Relaxed point defects in AgAl9P4Se8 (C2)

Each is one defect in a periodic cell, named by the atoms that it adds and removes. Nearby atoms may have rearranged, and its site needn't be the most stable one. Unless it was free, the lattice is the bulk crystal's, which may come from another functional.

One interstitial P atom (Ag3Al27P13Se24, charge -1), loosely relaxed in r2SCAN:
67
Lattice="0 -10.9799 0 8.2219 0 8.4506 -8.2458 -5.4899 8.4732" pbc="T T T"
Al -0.015 -5.553 0.029
Se 1.345 -4.116 1.443
Al 2.707 -10.953 2.828
Al 0.039 -8.227 2.9
Al -2.772 -5.452 2.878
Al -0.087 -2.753 2.928
Al -2.716 -11.058 2.989
Al 2.692 -5.538 2.979
P 4.035 -9.618 4.235
P -4.056 -6.902 4.223
P 4.111 -4.093 4.241
P 1.403 -1.399 4.182
P -4.176 -12.373 4.325
P -1.37 -9.539 4.261
P -1.403 -4.164 4.295
P 1.279 -6.848 4.366
Al 0.032 -10.989 5.511
Al 2.747 -8.238 5.608
Al -2.761 -2.769 5.63
Al 2.716 -2.754 5.606
Al -5.488 -10.96 5.682
Al -2.766 -8.234 5.682
Al -0.027 -5.427 5.719
Se -1.395 -12.254 6.852
Se 6.713 -9.453 6.968
Se -4.287 -9.44 7.03
Se -6.768 -7.008 6.999
Se 4.235 -6.991 6.957
Se 1.238 -3.912 7.029
Se -6.845 -12.443 7.119
Se 1.313 -9.587 7.114
Se -4.209 -4.151 7.083
Se 6.791 -4.179 7.081
Se 4.172 -1.408 7.091
Se -1.348 -6.872 7.196
Ag 8.181 -0.019 8.448
Al 2.77 -10.994 8.474
Ag 2.73 -5.496 8.453
Ag -2.879 -10.932 8.625
Al -2.704 -5.384 8.627
Se -1.437 -14.207 9.046
Se -4.296 -6.969 9.81
Se -6.797 -14.96 9.949
Se 1.366 -12.387 9.851
Se 4.202 -9.626 9.9
Se -1.248 -9.423 9.929
Se 6.782 -6.932 9.854
Se 4.248 -3.983 9.926
Se -4.388 -12.459 10.027
Se 1.349 -7.084 9.99
Se 6.703 -1.501 9.992
P -1.643 -4.866 10.669
Al -2.792 -13.809 11.231
Al -0.045 -10.933 11.294
Al -2.755 -8.218 11.319
Al 2.795 -2.78 11.344
Al 2.753 -8.311 11.396
Al 0.222 -5.761 11.57
P -1.364 -12.409 12.567
P 1.357 -9.692 12.723
P 1.435 -4.114 12.747
P -1.423 -6.984 12.853
Al -2.755 -16.4 14.037
Al -0.074 -13.765 14.015
Al -2.772 -11.093 13.972
Al 0.02 -8.322 14.115
Al 2.739 -5.583 14.056

One interstitial P atom (Ag3Al27P13Se24, charge -3), loosely relaxed in r2SCAN:
67
Lattice="0 -10.9799 0 8.2219 0 8.4506 -8.2458 -5.4899 8.4732" pbc="T T T"
Al -0.027 -8.253 2.812
Al -0.024 -2.67 2.751
Al -2.8 -10.985 2.919
P -1.36 -4.109 4.124
P 1.385 -1.305 4.131
P -1.433 -9.546 4.212
P 1.254 -6.964 4.251
Al 4.96 -6.167 5.149
P 4.9 -3.863 5.134
Al 2.754 -2.881 5.353
Al -0.014 -10.987 5.494
Al 2.775 -8.229 5.545
Al 0.03 -5.412 5.509
Al -2.672 -2.709 5.495
Al -2.809 -8.201 5.581
Se -1.226 -12.465 6.892
Se -6.645 -6.922 6.905
Se 1.279 -3.97 6.88
Se -4.22 -9.448 7.007
Se -1.345 -6.827 7.026
Se -4.127 -4.031 6.97
Se -6.833 -12.349 7.108
Se 1.217 -9.534 7.055
Se 4.218 -7.251 7.133
Se 6.866 -3.921 7.146
Se 4.056 -1.286 7.085
Ag 2.711 -5.552 8.343
Al 2.685 -10.886 8.425
Al -2.723 -5.394 8.438
Ag -2.72 -11.025 8.473
Se -4.231 -12.723 9.714
Se -6.909 -9.391 9.705
Se 1.309 -12.327 9.825
Se 6.807 -6.865 9.753
Se -4.102 -6.779 9.768
Se -1.27 -4.05 9.826
Se 4.172 -3.964 9.845
Se -6.819 -14.949 9.885
Se 4.084 -9.522 9.891
Se 6.602 -1.429 9.937
Se -1.321 -9.458 9.983
Se 1.201 -6.959 9.955
Al -5.516 -16.4 11.238
Al 5.466 -5.405 11.201
Al -2.82 -13.701 11.326
Al 2.772 -13.691 11.277
Al -0.066 -10.901 11.343
Al 2.632 -8.191 11.359
Al -0.02 -5.503 11.366
Al -2.814 -8.364 11.493
Al -4.983 -11.663 11.71
P -4.964 -9.359 11.706
P -1.281 -12.447 12.614
P 4.159 -6.834 12.57
P 1.396 -4.054 12.646
P -4.141 -15.147 12.668
P 4.032 -12.322 12.734
P 1.319 -9.593 12.726
P -1.429 -6.8 12.72
Al 2.765 -5.496 13.932
Al -2.766 -16.404 14.095
Al 0 -13.742 14.053
Al 2.714 -10.895 14.095
Al -0.025 -8.166 14.1
Se -1.452 -14.957 15.448
Al -0.028 -10.819 16.893
Ag -0.018 -5.599 16.894

One interstitial P atom (Ag3Al27P13Se24, charge +2, atomic moments summing to 0.6 μB), loosely relaxed in r2SCAN:
67
Lattice="0 -10.9799 0 8.2219 0 8.4506 -8.2458 -5.4899 8.4732" pbc="T T T"
P 0.591 -0.58 1.021
Se 1.427 -9.472 1.542
Se -1.482 -1.434 1.588
Al -2.723 -5.419 2.827
Al 2.771 -0.046 2.896
Al -2.822 -10.936 3.023
Al -0.057 -8.146 2.977
Al 2.754 -5.565 2.951
Al 0.01 -2.809 2.988
P 4.101 -9.655 4.248
P 4.124 -4.091 4.238
P -4.148 -12.381 4.324
P -1.369 -9.575 4.3
P 1.337 -6.862 4.35
P -1.368 -4.185 4.293
P 1.416 -1.397 4.258
Al -0.008 -11.047 5.625
Al -5.469 -10.949 5.649
Al 5.47 -10.935 5.64
Al -2.788 -8.229 5.639
Al 2.796 -8.24 5.623
Al -2.681 -2.743 5.63
Al 0.026 -5.441 5.713
Al 2.725 -2.793 5.657
Se -6.417 -7.283 6.812
Se -1.237 -12.496 7.025
Se -4.171 -9.547 7.036
Se 6.6 -9.308 7.025
Se 4.259 -6.968 6.981
Se 6.845 -4.096 7.046
Se -6.828 -12.417 7.108
Se 1.336 -9.581 7.103
Se -1.325 -6.928 7.145
Se -4.166 -4.119 7.079
Se 1.262 -3.97 7.08
Se 4.192 -1.43 7.132
Al -8.223 -10.991 8.48
Al 2.74 -11.011 8.478
Al -2.735 -5.503 8.493
Ag 2.831 -5.452 8.534
Ag -2.773 -11.124 8.612
Se 1.324 -12.451 9.805
Se 6.803 -6.908 9.81
Se -6.824 -9.599 9.909
Se 4.155 -9.577 9.86
Se -1.259 -9.453 9.892
Se 1.242 -6.955 9.943
Se -4.146 -6.933 9.854
Se -1.346 -4.084 9.885
Se 4.356 -3.851 9.925
Se -4.407 -12.596 9.981
Al -0.031 -10.96 11.23
Al -2.834 -13.744 11.346
Al 2.672 -8.223 11.322
Al 2.785 -2.753 11.328
Al -2.682 -8.266 11.356
Al 0.001 -5.548 11.376
P -1.37 -12.349 12.587
P 1.385 -9.721 12.629
P 4.199 -6.889 12.568
P 1.36 -4.095 12.709
P -1.394 -6.864 12.793
Al 2.825 -5.55 13.929
Al -0.078 -13.686 14.026
Al -2.762 -11.044 14.007
Al 0.06 -8.336 13.968
Ag 0.078 -5.55 15.577

One interstitial P atom (Ag3Al27P13Se24, charge -2, atomic moments summing to 0.3 μB), loosely relaxed in r2SCAN:
67
Lattice="0 -10.9799 0 8.2219 0 8.4506 -8.2458 -5.4899 8.4732" pbc="T T T"
Al -0.009 -8.255 2.807
Al -0.021 -2.704 2.759
Al -2.779 -10.99 2.902
P -1.358 -4.125 4.141
P 1.375 -1.299 4.125
P -1.428 -9.536 4.206
P 1.288 -6.965 4.273
P 4.877 -3.785 5.091
Al 5.101 -6.026 5.268
Al 2.737 -2.804 5.412
Al -0.039 -10.992 5.488
Al 0.038 -5.407 5.529
Al -2.673 -2.713 5.497
Al 2.729 -8.3 5.582
Al -2.824 -8.208 5.575
Se -1.217 -12.48 6.9
Se -6.673 -6.945 6.924
Se 1.297 -3.972 6.897
Se 6.772 -9.455 6.982
Se -4.24 -9.443 7.011
Se -1.345 -6.841 7.019
Se -4.137 -4.028 6.976
Se -6.828 -12.376 7.087
Se 1.207 -9.557 7.073
Se 4.188 -7.215 7.078
Se 6.865 -4.029 7.109
Se 4.053 -1.275 7.092
Ag -2.727 -11.023 8.435
Ag 2.719 -5.544 8.398
Al -2.723 -5.398 8.403
Al 2.686 -10.892 8.46
Se -6.913 -9.507 9.747
Se -4.206 -12.687 9.777
Se 1.299 -12.344 9.827
Se 6.786 -6.899 9.771
Se -4.101 -6.765 9.753
Se -1.244 -4.064 9.793
Se -6.802 -14.938 9.871
Se 4.094 -9.512 9.885
Se 4.194 -3.955 9.85
Se 6.628 -1.449 9.93
Se -1.327 -9.46 9.959
Se 1.195 -6.977 9.951
Al -5.522 -16.394 11.231
Al 5.46 -5.415 11.216
Al -2.766 -13.788 11.275
Al 2.783 -13.692 11.281
Al -0.072 -10.9 11.322
Al -2.782 -8.292 11.431
Al 2.631 -8.2 11.363
Al 0.005 -5.505 11.367
Al -5.11 -11.526 11.611
P -4.922 -9.277 11.748
P -1.318 -12.454 12.582
P 4.138 -6.831 12.582
P 1.391 -4.046 12.648
P -4.143 -15.133 12.664
P 4.049 -12.319 12.726
P 1.311 -9.611 12.718
P -1.417 -6.789 12.722
Al -0.022 -13.744 14.05
Al 2.735 -5.504 13.952
Al -2.763 -16.395 14.093
Al 2.72 -10.901 14.087
Al -0.031 -8.194 14.095
Al -0.035 -10.891 16.897
Ag -0.025 -5.581 16.895

One interstitial Ag atom (Ag4Al27P12Se24, charge +1), loosely relaxed in r2SCAN:
67
Lattice="0 -10.9799 0 8.2219 0 8.4506 -8.2458 -5.4899 8.4732" pbc="T T T"
Al -0.018 -5.475 0.025
Ag 0.005 -0.022 0.04
Al 2.688 -10.896 2.836
Al -2.753 -11.024 2.947
Al 0.024 -8.22 2.891
Al 2.718 -5.517 2.938
Al -0.087 -2.719 2.879
P 4.112 -9.649 4.231
P -1.401 -4.133 4.24
P 1.388 -1.372 4.158
P -4.181 -12.323 4.335
P -1.398 -9.552 4.257
P 1.312 -6.843 4.33
P 4.062 -4.066 4.281
Al -0.059 -11.062 5.508
Al 2.831 -8.184 5.55
Al -2.85 -8.255 5.597
Al 0.015 -5.371 5.627
Al -2.721 -2.722 5.6
Al 2.653 -2.729 5.628
Al 5.491 -10.914 5.652
Se -1.224 -12.49 6.981
Se 1.429 -9.681 6.973
Se 6.711 -9.465 7.049
Se -4.331 -9.386 7.039
Se -6.748 -6.966 6.989
Se 4.305 -7.018 6.972
Se -1.455 -6.786 7.044
Se -6.842 -12.37 7.138
Se 6.802 -4.065 7.07
Se -4.209 -4.048 7.082
Se 1.171 -3.899 7.056
Se 4.168 -1.441 7.108
Ag 2.901 -5.337 8.245
Ag -2.958 -11.149 8.261
Al 2.78 -11.026 8.506
Al -2.831 -5.427 8.519
Ag 0.025 -8.273 8.653
Se 1.305 -12.394 9.843
Se -4.212 -6.894 9.849
Se 6.787 -6.896 9.836
Se -6.776 -14.912 9.942
Se -6.857 -9.559 9.893
Se 4.135 -9.561 9.881
Se -1.366 -4.053 9.879
Se -4.325 -12.478 10.01
Se -1.552 -9.696 10.034
Se 4.23 -3.916 9.952
Se 6.679 -1.468 9.962
Se 1.439 -6.704 10.058
Al -0.033 -10.967 11.34
Al 5.446 -5.423 11.292
Al -2.831 -13.694 11.37
Al 2.761 -13.717 11.368
Al -2.796 -8.199 11.399
Al 2.695 -8.226 11.382
Al -0.056 -5.468 11.437
P 4.132 -6.843 12.646
P -1.36 -12.368 12.676
P 1.319 -9.617 12.686
P 1.331 -4.042 12.741
P -1.437 -6.853 12.765
Al -2.769 -11.01 14.026
Al 2.693 -5.529 14.019
Al -0.087 -13.726 14.125
Al 2.703 -10.9 14.109
Al 0.016 -8.207 14.066

One interstitial Al atom (Ag3Al28P12Se24, charge +3), relaxed in r2SCAN:
67
Lattice="0 -10.9799 0 8.2219 0 8.4506 -8.2458 -5.4899 8.4732" pbc="T T T"
Al -0.012 -5.479 0.012
Ag -0.013 -10.998 0.069
Se 1.379 -4.065 1.421
Al 2.652 -10.87 2.845
Al 0.032 -8.223 2.865
Al 2.725 -5.5 2.909
Al -0.092 -2.725 2.892
Al -2.738 -11.065 2.951
P -1.392 -9.56 4.242
P 1.377 -1.349 4.183
P -4.178 -12.341 4.343
P 4.082 -9.639 4.252
P 1.322 -6.839 4.306
P -1.409 -4.156 4.258
P 4.094 -4.069 4.256
Al -0.128 -11.093 5.51
Al 2.864 -8.104 5.542
Al -2.91 -8.338 5.55
Al 0.09 -5.334 5.597
Al -2.719 -2.736 5.611
Al 2.674 -2.715 5.607
Al -5.521 -10.928 5.672
Al 5.497 -10.878 5.663
Se -1.22 -12.52 7.016
Se 6.734 -9.446 7.044
Se -6.759 -6.97 7.017
Se 4.347 -7.021 6.99
Se -6.84 -12.396 7.126
Se 1.349 -9.588 7.101
Se -4.362 -9.383 7.057
Se -1.407 -6.849 7.109
Se -4.184 -4.091 7.082
Se 6.789 -4.05 7.088
Se 1.194 -3.876 7.057
Se 4.136 -1.389 7.098
Ag -2.919 -11.101 8.245
Ag 2.884 -5.369 8.212
Al 2.799 -11.041 8.575
Al -0.03 -8.215 8.606
Al -2.862 -5.412 8.585
Se 1.314 -12.435 9.839
Se 6.796 -6.899 9.83
Se -6.756 -14.889 9.914
Se -1.431 -9.585 9.944
Se 4.181 -9.566 9.874
Se -4.251 -6.895 9.853
Se -1.381 -4.029 9.885
Se 4.202 -3.971 9.93
Se -4.286 -12.431 9.98
Se 1.349 -6.821 9.96
Se 6.665 -1.508 9.954
Al 0.04 -11 11.344
Al 5.458 -5.437 11.276
Al -2.863 -13.669 11.386
Al 2.739 -8.303 11.389
Al -2.826 -8.13 11.407
Al -0.116 -5.447 11.439
Al 2.787 -2.772 11.375
P -1.365 -12.335 12.648
P 4.112 -6.839 12.632
P 1.323 -9.618 12.704
P 1.336 -4.082 12.713
P -1.438 -6.849 12.783
Al -2.747 -10.989 14.041
Al 2.672 -5.552 14.039
Al -0.082 -13.724 14.092
Al 0.012 -8.21 14.099

One interstitial Al atom (Ag3Al28P12Se24, charge +2, atomic moments summing to 0.2 μB), loosely relaxed in r2SCAN:
67
Lattice="0 -10.9799 0 8.2219 0 8.4506 -8.2458 -5.4899 8.4732" pbc="T T T"
Al -0.016 -5.477 0.018
Ag -0.017 -11 0.073
Al -2.734 -11.076 2.945
Al 2.656 -10.869 2.854
Al 0.028 -8.227 2.886
Al 2.729 -5.509 2.911
Al -0.086 -2.737 2.881
P -1.407 -9.574 4.229
P 4.097 -9.633 4.242
P 1.374 -1.367 4.158
P -4.168 -12.346 4.346
P 1.327 -6.838 4.309
P -1.405 -4.151 4.254
P 4.082 -4.07 4.26
Al -0.111 -11.089 5.468
Al -2.901 -8.33 5.529
Al 2.859 -8.119 5.532
Al 0.081 -5.343 5.594
Al -2.711 -2.738 5.617
Al 2.663 -2.716 5.599
Al 5.494 -10.879 5.659
Se -1.207 -12.5 7.001
Se -4.351 -9.38 7.043
Se 6.731 -9.445 7.042
Se -6.757 -6.959 7.01
Se 4.333 -7.01 6.983
Se -6.848 -12.383 7.129
Se 1.328 -9.577 7.096
Se -1.384 -6.867 7.137
Se -4.178 -4.089 7.099
Se 6.794 -4.04 7.094
Se 1.192 -3.884 7.055
Se 4.113 -1.373 7.098
Ag -2.908 -11.093 8.237
Ag 2.849 -5.397 8.238
Al 2.768 -11.012 8.566
Al -0.002 -8.221 8.629
Al -2.837 -5.426 8.581
Se 1.305 -12.423 9.846
Se 6.796 -6.904 9.836
Se -6.766 -14.892 9.924
Se -6.857 -9.569 9.881
Se -1.431 -9.57 9.937
Se 4.165 -9.578 9.878
Se -4.236 -6.893 9.861
Se -1.365 -4.052 9.889
Se 4.192 -3.98 9.937
Se 6.662 -1.529 9.935
Se -4.282 -12.439 9.968
Se 1.331 -6.833 9.985
Al 0.024 -10.986 11.345
Al 5.458 -5.438 11.288
Al -2.848 -13.671 11.378
Al 2.744 -8.298 11.403
Al -2.822 -8.141 11.417
Al 2.783 -2.766 11.379
Al -0.1 -5.441 11.467
P 4.109 -6.833 12.637
P -1.372 -12.33 12.651
P 1.322 -9.618 12.701
P 1.333 -4.059 12.729
P -1.438 -6.847 12.785
Al -2.75 -10.979 14.037
Al 2.68 -5.537 14.032
Al -0.088 -13.712 14.092
Al 2.706 -10.927 14.113
Al 0.016 -8.206 14.091

Se in place of one Ag atom (Ag2Al27P12Se25, charge +3), relaxed in r2SCAN:
66
Lattice="0 -10.9799 0 8.2219 0 8.4506 -8.2458 -5.4899 8.4732" pbc="T T T"
Se -0.004 -10.961 0.031
Al -0.001 -5.494 0.001
Al -2.76 -5.42 2.842
Al -2.809 -11.005 2.907
Al 0.02 -8.188 2.876
Al 2.747 -5.548 2.922
Al -0.044 -2.784 2.864
P 1.371 -1.356 4.114
P -1.374 -9.589 4.184
P -1.373 -4.147 4.243
P 4.111 -4.09 4.226
P -4.154 -12.352 4.313
P 1.346 -6.869 4.308
Al -0.027 -11.028 5.543
Al 5.444 -10.971 5.633
Al 2.78 -8.254 5.596
Al -2.774 -8.215 5.561
Al 2.662 -2.761 5.558
Al -2.678 -2.716 5.606
Al 0.021 -5.431 5.652
Se -1.257 -12.431 7.001
Se -4.313 -9.362 6.99
Se 4.34 -7.071 6.967
Se 1.258 -3.964 7.029
Se -6.823 -12.384 7.1
Se 1.301 -9.579 7.057
Se 6.608 -9.346 7.1
Se -6.593 -7.109 7.084
Se -1.315 -6.927 7.084
Se -4.133 -4.092 7.081
Se 6.803 -4.095 7.06
Se 4.115 -1.434 7.082
Ag 2.825 -5.506 8.44
Ag -2.866 -10.997 8.463
Al 2.687 -11.004 8.456
Al -2.711 -5.511 8.466
Se -6.633 -14.83 9.826
Se 1.291 -12.425 9.832
Se 4.112 -9.582 9.839
Se -4.137 -6.925 9.837
Se 6.796 -6.902 9.816
Se 6.582 -1.6 9.84
Se -4.362 -12.565 9.95
Se -6.824 -9.586 9.864
Se -1.303 -9.478 9.896
Se 1.226 -6.949 9.911
Se -1.323 -4.087 9.862
Se 4.289 -3.878 9.916
Al -2.799 -13.744 11.324
Al -0.041 -10.929 11.268
Al 2.65 -8.207 11.308
Al -5.46 -5.479 11.286
Al 2.751 -13.716 11.354
Al -2.688 -8.253 11.363
Al 0.002 -5.543 11.371
P -1.364 -12.362 12.615
P 4.124 -6.861 12.601
P -4.132 -15.131 12.696
P 1.343 -9.632 12.672
P 1.349 -4.108 12.736
P -1.393 -6.85 12.801
Al -0.044 -13.687 14.049
Al -2.768 -11.037 13.998
Al 2.779 -5.524 14.02
Al 2.728 -10.908 14.068
Al 0.022 -8.27 14.059

Se in place of one Ag atom (Ag2Al27P12Se25, charge +1), loosely relaxed in r2SCAN:
66
Lattice="0 -10.9799 0 8.2219 0 8.4506 -8.2458 -5.4899 8.4732" pbc="T T T"
Se 0.379 -0.401 0.664
Al 2.759 -10.975 2.845
Al -0.023 -8.152 2.91
Al 2.719 -5.539 2.922
Al -0.032 -2.781 2.925
Al -2.835 -10.956 2.961
P -1.39 -9.557 4.228
P 1.39 -1.367 4.178
P -4.182 -12.346 4.308
P 1.326 -6.851 4.329
P -1.38 -4.176 4.263
Al -0.027 -11.023 5.558
Al -2.825 -8.219 5.596
Al 2.81 -8.231 5.584
Al 2.697 -2.751 5.6
Al -2.702 -2.724 5.588
Al 0.014 -5.422 5.687
Se -6.663 -7.039 6.905
Se -1.246 -12.47 6.971
Se 1.322 -9.568 7.049
Se -4.249 -9.467 7.006
Se 4.314 -7.02 6.951
Se -4.184 -4.084 7.047
Se 6.807 -4.08 7.02
Se 1.255 -3.943 7.046
Se -6.862 -12.387 7.066
Se -1.353 -6.912 7.103
Se 4.157 -1.395 7.072
Al 2.734 -10.977 8.438
Ag 2.838 -5.488 8.424
Ag -2.817 -11.068 8.492
Al -2.772 -5.49 8.454
Se 1.311 -12.394 9.786
Se 4.143 -9.546 9.837
Se -4.193 -6.918 9.804
Se 6.778 -6.907 9.796
Se -1.373 -4.073 9.843
Se -6.857 -9.585 9.869
Se -1.29 -9.457 9.855
Se 1.237 -6.937 9.895
Se 4.312 -3.88 9.897
Se -6.691 -14.853 9.962
Se -4.39 -12.541 9.954
Se 6.601 -1.564 10.006
Al -0.049 -10.915 11.235
Al -2.841 -13.723 11.33
Al 2.768 -13.703 11.294
Al -2.718 -8.252 11.301
Al 2.646 -8.198 11.304
Al -0.015 -5.538 11.336
Al 5.461 -5.425 11.28
P -1.372 -12.337 12.571
P 1.336 -9.635 12.646
P 4.118 -6.85 12.598
P 1.343 -4.055 12.63
P -4.128 -15.145 12.702
P -4.147 -9.567 12.678
P -1.439 -6.86 12.711
Al 2.7 -5.496 13.948
Al -0.11 -13.734 14.003
Al -2.779 -11.037 13.977
Al 0.004 -8.22 13.99
Al -2.703 -16.387 14.091
Al 2.705 -10.904 14.079
Se -1.39 -15.031 15.445
Al -0.04 -10.984 16.893

Se in place of one Al atom (Ag3Al26P12Se25, charge +1), relaxed in r2SCAN:
66
Lattice="0 -10.9799 0 8.2219 0 8.4506 -8.2458 -5.4899 8.4732" pbc="T T T"
Al -2.731 -11.054 2.916
Al 2.73 -5.573 2.863
Al -0.058 -2.75 2.881
Se 0.045 -8.319 2.985
P -1.416 -4.169 4.192
P 1.414 -1.403 4.174
P -4.148 -12.334 4.337
P -1.346 -9.658 4.399
P 1.377 -6.932 4.396
Al 2.85 -8.325 5.647
Al -2.814 -8.148 5.593
Al -0.068 -5.438 5.62
Al -2.697 -2.75 5.591
Al 2.707 -2.787 5.583
Al 0.074 -11.12 5.659
Al -5.499 -10.91 5.652
Se 4.227 -6.942 6.935
Se -1.224 -12.539 7.015
Se 6.73 -9.455 7.04
Se -4.201 -9.44 6.985
Se -6.681 -7.015 6.967
Se 1.246 -4.03 6.961
Se -6.87 -12.353 7.119
Se 1.351 -9.602 7.126
Se -1.333 -6.911 7.113
Se -4.179 -4.097 7.072
Se 4.157 -1.443 7.084
Ag -8.134 -5.493 8.446
Al 8.103 -5.429 8.395
Ag -2.748 -11.02 8.463
Al 2.775 -11.023 8.502
Al -2.757 -5.485 8.475
Ag 2.759 -5.486 8.519
Se 6.475 -6.699 9.502
Se 1.294 -12.387 9.832
Se -4.163 -6.937 9.813
Se -6.655 -15.018 9.935
Se -4.287 -12.508 9.942
Se -6.878 -9.615 9.874
Se 4.177 -9.583 9.876
Se -1.261 -9.454 9.897
Se 1.211 -6.983 9.939
Se -1.345 -4.086 9.861
Se 4.17 -3.806 9.877
Se 6.762 -1.453 9.94
Al 5.4 -5.354 11.149
Al -2.803 -13.711 11.342
Al -0.037 -10.912 11.285
Al -2.703 -8.262 11.325
Al 2.678 -8.215 11.323
Al 2.741 -13.683 11.358
Al -5.432 -5.523 11.352
Al 0.006 -5.532 11.37
P -1.349 -12.353 12.623
P 4.151 -6.823 12.56
P -4.088 -15.157 12.713
P -4.156 -9.599 12.66
P 1.369 -9.636 12.674
P -1.421 -6.852 12.732
P 1.345 -4.067 12.71
Al -2.765 -11.017 13.98
Al 0.047 -8.203 13.997
Al 2.724 -5.544 13.979
Al -2.709 -16.436 14.127
Al -0.078 -13.725 14.077
Se -1.46 -9.483 15.432

P in place of one Ag atom (Ag2Al27P13Se24, charge +2), relaxed in r2SCAN:
66
Lattice="0 -10.9799 0 8.2219 0 8.4506 -8.2458 -5.4899 8.4732" pbc="T T T"
P 0.001 -0.007 0.005
Al -2.799 -10.984 2.927
Al -0.003 -8.205 2.875
Al 2.759 -5.559 2.908
Al -0.029 -2.764 2.869
P 1.394 -1.368 4.142
P -1.383 -9.576 4.22
P -1.376 -4.144 4.218
P -4.154 -12.349 4.307
P 1.338 -6.876 4.287
Al -0.018 -11.029 5.548
Al 5.451 -10.979 5.629
Al -5.469 -10.9 5.642
Al -2.797 -8.227 5.593
Al 2.784 -8.238 5.591
Al 0.014 -5.432 5.629
Al 2.672 -2.775 5.579
Al -2.675 -2.717 5.591
Se -1.234 -12.456 6.981
Se -4.281 -9.395 7.022
Se 4.308 -7.052 6.964
Se -6.707 -6.981 7.04
Se 1.248 -3.98 7.018
Se -6.814 -12.389 7.111
Se 1.306 -9.569 7.057
Se 6.74 -9.469 7.089
Se -1.323 -6.916 7.084
Se -4.144 -4.08 7.073
Se 6.798 -4.089 7.06
Se 4.127 -1.436 7.096
Ag 2.801 -5.523 8.443
Al 8.219 -5.492 8.448
Ag -2.819 -11.016 8.462
Al 2.697 -10.99 8.455
Al -2.721 -5.498 8.46
Se -6.768 -14.954 9.834
Se 1.305 -12.406 9.835
Se -4.147 -6.92 9.823
Se 6.79 -6.903 9.809
Se -4.329 -12.542 9.949
Se -6.827 -9.584 9.862
Se 4.109 -9.57 9.851
Se -1.28 -9.48 9.906
Se 1.211 -6.963 9.926
Se -1.335 -4.084 9.868
Se 4.261 -3.909 9.895
Se 6.691 -1.469 9.881
Al -2.808 -13.726 11.329
Al 2.774 -13.723 11.328
Al -0.038 -10.928 11.292
Al -2.696 -8.264 11.342
Al 2.643 -8.2 11.326
Al -5.474 -5.486 11.291
Al 5.439 -5.413 11.277
Al -0.003 -5.544 11.369
P -1.36 -12.368 12.637
P 4.125 -6.859 12.614
P -4.134 -15.134 12.697
P -4.136 -9.581 12.696
P 1.35 -9.633 12.696
P 1.357 -4.088 12.703
P -1.416 -6.859 12.775
Al -2.783 -11.045 14.009
Al 0.005 -8.256 14.05
Al 2.766 -5.502 13.998
Al -0.021 -13.698 14.051

P in place of one Ag atom (Ag2Al27P13Se24, charge +1, atomic moments summing to 0.5 μB), relaxed in r2SCAN:
66
Lattice="0 -10.9799 0 8.2219 0 8.4506 -8.2458 -5.4899 8.4732" pbc="T T T"
P -0.115 -10.919 0.434
Se 1.447 -9.492 1.508
Se -1.502 -1.483 1.606
Al -0.023 -8.176 2.929
Al 2.748 -5.557 2.919
Al -2.812 -10.966 2.992
Al 0.009 -2.815 2.95
P 1.418 -1.387 4.195
P -4.176 -12.357 4.316
P -1.386 -9.561 4.272
P 1.335 -6.86 4.323
P -1.379 -4.175 4.259
Al -0.015 -11.038 5.572
Al -2.829 -8.226 5.617
Al 2.814 -8.227 5.589
Al 2.714 -2.781 5.613
Al -2.701 -2.731 5.597
Al 0.019 -5.433 5.68
Se -1.247 -12.476 6.982
Se -4.296 -9.428 7.025
Se 4.302 -6.999 6.953
Se -4.181 -4.096 7.045
Se 6.824 -4.082 7.014
Se 1.258 -3.961 7.045
Se -6.834 -12.402 7.077
Se 1.336 -9.569 7.052
Se -1.347 -6.916 7.108
Se 4.186 -1.421 7.081
Al 2.749 -10.989 8.432
Ag -2.846 -11.051 8.461
Al -2.77 -5.492 8.45
Ag 2.82 -5.499 8.465
Se 1.334 -12.397 9.791
Se 4.156 -9.577 9.841
Se -1.289 -9.475 9.848
Se -4.19 -6.928 9.805
Se 6.805 -6.904 9.804
Se -1.366 -4.086 9.846
Se -4.374 -12.55 9.945
Se -6.836 -9.594 9.87
Se 1.232 -6.977 9.901
Se 4.317 -3.897 9.887
Al -0.035 -10.914 11.234
Al -2.825 -13.715 11.314
Al -2.706 -8.269 11.296
Al 2.667 -8.214 11.308
Al -0.003 -5.551 11.331
Al -5.458 -5.512 11.335
Al 5.459 -5.429 11.276
Al 2.79 -2.741 11.29
P -1.351 -12.346 12.571
P 1.352 -9.645 12.65
P 4.134 -6.863 12.597
P 1.364 -4.076 12.625
P -4.125 -15.136 12.69
P -4.128 -9.578 12.682
P -1.425 -6.875 12.706
Al -0.047 -13.72 13.979
Al -2.755 -11.042 13.98
Al 0.046 -8.215 13.997
Al 2.706 -5.535 13.952
Al -2.725 -16.436 14.062
Al 2.722 -10.906 14.085
Se -1.473 -14.952 15.409
Se 1.447 -6.919 15.382
Al -0.026 -10.984 16.887
